Relaxed crystal structures

Ag2CdZn (P4/mmm), relaxed in r2SCAN:
{"group": "P4/mmm", "cell": {"a": 3.137, "c": 6.951}, "sites": [["Ag", "2g", 0, 0, 0.2763], ["Cd", "1c", 0.5, 0.5, 0], ["Zn", "1d", 0.5, 0.5, 0.5]]}

LiAg2Sn (Fm-3m), relaxed in PBEsol:
{"group": "Fm-3m", "cell": {"a": 6.549}, "sites": [["Li", "4a", 0, 0, 0], ["Ag", "8c", 0.25, 0.25, 0.25], ["Sn", "4b", 0.5, 0.5, 0.5]]}

LiAg2Cd (Pmmn), relaxed in r2SCAN:
{"group": "Pmmn", "origin": 2, "cell": {"a": 4.747, "b": 5.868, "c": 4.976}, "sites": [["Li", "2a", 0.25, 0.25, 0.1798], ["Ag", "4e", 0.25, 0.0003, 0.6744], ["Cd", "2b", 0.25, 0.75, 0.1718]]}

SrAg2Ga (Pnma), relaxed in r2SCAN:
{"group": "Pnma", "cell": {"a": 8.095, "b": 7.316, "c": 6.103}, "sites": [["Sr", "4c", 0.0294, 0.25, 0.1404], ["Ag", "8d", 0.1727, 0.0568, 0.5894], ["Ga", "4c", 0.3699, 0.25, 0.8567]]}

LiSrAg2 (P63/mmc), relaxed in r2SCAN:
{"group": "P6_3/mmc", "cell": {"a": 4.628, "c": 10.693}, "sites": [["Li", "2a", 0, 0, 0], ["Sr", "2c", "1/3", "2/3", 0.25], ["Ag", "4f", "1/3", "2/3", 0.553]]}

Ag3Al (Fm-3m), relaxed in r2SCAN:
{"group": "Fm-3m", "cell": {"a": 6.441}, "sites": [["Ag", "4a", 0, 0, 0], ["Ag", "8c", 0.25, 0.25, 0.25], ["Al", "4b", 0.5, 0.5, 0.5]]}
